Relaxed structures: Fd-3m TiW(100) [bcc (100)] on Im-3m Fe(100)

2 cells of TiW(100) on 5 of Fe(100), with [010] along [02-1]; the film is strained by +0.7% and +0.7% in the plane and −0.9% along its normal. The learned potential PET-MAD placed the film on the substrate, for up to three pairs of terminations. DFT then relaxed up to 6 Å on each side of the interface, with the rest of the substrate held and the rest of the film rigid, and the same atoms of each slab alone.

The interface (45 Fe, 16 Ti and 16 W atoms), relaxed in r2SCAN+rVV10:
77
Lattice="2.855 5.7099 0 -5.7099 2.855 0 0 0 38.4" pbc="T T F"
Fe 0 0 7.158
Fe -2.855 2.855 7.158
Fe 0 2.855 7.158
Fe -2.855 5.71 7.158
Fe 0 5.71 7.158
Fe -1.427 1.427 8.586
Fe -4.282 4.282 8.586
Fe -1.428 4.282 8.586
Fe 1.427 4.282 8.586
Fe -1.427 7.137 8.586
Fe 0 0 10.013
Fe -2.855 2.855 10.013
Fe 0 2.855 10.013
Fe -2.855 5.71 10.013
Fe 0 5.71 10.013
Fe -1.427 1.427 11.441
Fe -4.282 4.282 11.441
Fe -1.428 4.282 11.441
Fe 1.427 4.282 11.441
Fe -1.427 7.137 11.441
Fe 0 0 12.868
Fe -2.855 2.855 12.868
Fe 0 2.855 12.868
Fe -2.855 5.71 12.868
Fe 0 5.71 12.868
Fe -1.43 1.433 14.284
Fe -4.29 4.278 14.284
Fe -1.421 4.287 14.284
Fe 1.429 4.277 14.284
Fe -1.428 7.137 14.287
Fe -2.872 2.873 15.71
Fe -0.001 2.855 15.698
Fe -2.839 5.692 15.71
Fe 0.021 5.729 15.714
Fe 2.833 5.691 15.714
Fe -1.431 1.501 17.141
Fe 1.429 4.209 17.141
Fe -4.381 4.273 17.138
Fe -1.331 4.292 17.138
Fe -1.428 7.138 17.146
Fe -2.916 2.99 18.464
Fe -2.796 5.575 18.464
Fe 2.7 5.598 18.545
Fe 0.152 5.821 18.545
Fe -0.002 2.855 18.739
Ti -4.688 3.778 20.189
Ti -1.027 4.787 20.188
W -1.999 1.924 20.331
W -3.717 6.64 20.331
Ti 1.424 5.71 21.79
W -1.431 7.137 21.819
W -0.003 2.854 21.878
Ti -2.858 4.282 21.889
Ti -2.151 2.113 23.401
W -4.987 3.564 23.414
W -0.73 5.001 23.414
Ti -3.566 6.451 23.401
Ti -0.003 2.855 25.002
W -2.858 4.282 24.997
W 1.424 5.71 24.996
Ti -1.431 7.137 24.989
W -2.145 2.141 26.572
Ti -5 3.569 26.572
Ti -0.717 4.996 26.572
W -3.572 6.423 26.572
W -0.004 2.853 28.13
W -1.431 7.136 28.13
Ti -2.858 4.282 28.167
Ti 1.425 5.71 28.167
Ti -2.144 2.138 29.75
W -4.999 3.567 29.73
W -0.716 4.994 29.73
Ti -3.572 6.42 29.75
W -2.851 4.28 31.065
W 1.431 5.708 31.065
Ti -0.01 2.854 31.306
Ti -1.437 7.137 31.306

The strained slab of Fd-3m TiW(100) [bcc (100)] alone (16 Ti and 16 W atoms), relaxed in r2SCAN+rVV10:
32
Lattice="2.855 5.7099 0 -5.7099 2.855 0 0 0 25.6" pbc="T T F"
Ti -5.005 3.562 7.336
Ti -0.723 4.999 7.336
W -2.146 2.141 7.572
W -3.563 6.429 7.572
Ti -2.858 4.283 8.806
Ti 1.424 5.711 8.808
W -0.004 2.856 8.863
W -1.431 7.138 8.871
Ti -2.143 2.143 10.393
W -5 3.571 10.426
W -0.717 4.996 10.426
Ti -3.574 6.424 10.393
Ti -0.004 2.856 12.021
W -2.858 4.284 12.015
W 1.424 5.711 12.015
Ti -1.431 7.139 12.019
W -2.145 2.143 13.579
Ti -5 3.57 13.579
Ti -0.718 4.998 13.579
W -3.573 6.425 13.579
W -0.004 2.855 15.137
W -1.432 7.137 15.137
Ti -2.858 4.284 15.173
Ti 1.424 5.711 15.173
W -4.999 3.568 16.736
W -0.717 4.996 16.736
Ti -2.145 2.14 16.756
Ti -3.572 6.422 16.756
W -2.852 4.282 18.072
W 1.431 5.71 18.072
Ti -0.01 2.856 18.312
Ti -1.438 7.138 18.312
